Crystal record: Mg2PbZn2Te5 (I-4m2)

Mg2PbZn2Te5 was built from Mg2CdZn2Te5 (I-4m2; itself a constructed crystal) by replacing Cd by Pb.

The geometry is from HSE06 (VASP, 450 eV cutoff) under symmetry constraints. Values from r2SCAN (VASP) and the machine-learned potential PET-MAD-S 1.6 follow a separate relaxation.

Computing times, on virtual CPUs of a shared Intel Xeon server
Method | k-points | One run
HSE06 (VASP) | 4×4×4 | 15 min on 16 CPUs
r2SCAN (VASP) | 6×6×6 | 4.7 min on 4 CPUs
revTPSS (VASP) | 6×6×6 | 39 min on 2 CPUs
MN15 (VASP) | 3×3×3 | 7.1 min on 6 CPUs
PET-MAD-S 1.6 | n/a | under 1 s on 1 CPU
One run is the wall time to compute the 10-atom cell from scratch, at fixed geometry with those k-points, plus any analysis of its bands, orbitals and charges, which differs between methods. Semilocal runs correct the energies, forces and stresses of HSE06 (VASP) for a coarse k-mesh, and a single run's time leaves them out.

A machine-learned potential finds that this structure, once disturbed, distorts and gains at least 19 meV per atom. Spin-orbit coupling is left out of the properties listed below, though the crystal holds Pb and Te. The HSE06 k-mesh is coarse, which can put its gap about 0.05 eV off.

data_Mg2PbZn2Te5
_symmetry_space_group_name_H-M 'I-4m2'
_symmetry_Int_Tables_number 119
_cell_length_a 4.514
_cell_length_b 4.514
_cell_length_c 33.532
_cell_angle_alpha 90
_cell_angle_beta 90
_cell_angle_gamma 90
loop_
_atom_site_label
_atom_site_fract_x
_atom_site_fract_y
_atom_site_fract_z
Mg1 0 0 0.2012
Zn1 0 0 0.3916
Pb1 0 0 0
Te1 0 0.5 0.25
Te2 0 0.5 0.0647
Te3 0.5 0 0.1522

Property | HSE06 | r2SCAN | PET-MAD-S 1.6
Band gap (eV) | 1.64 | 1.31 | n/a
Formation energy (eV/atom) | −0.669 | −0.663 | −0.691
Volume per atom (Å³) | 34.17 | 33.97 | 33.93
Harmonic-mean electron mass (m_e) | n/a | 0.412 | n/a
Harmonic-mean hole mass (m_e) | n/a | 0.86 | n/a

In HSE06 the gap is indirect. MN15 typically makes a semiconductor's gap 1.1 eV too wide. The hybrid MN15 in the program VASP disagrees on the band gap, giving 2.73 eV. PBEsol in the program VASP disagrees on the formation energy, giving −0.469 eV/atom.

At 0 K, PET-MAD-S 1.6 finds a vibration that is very soft or unstable.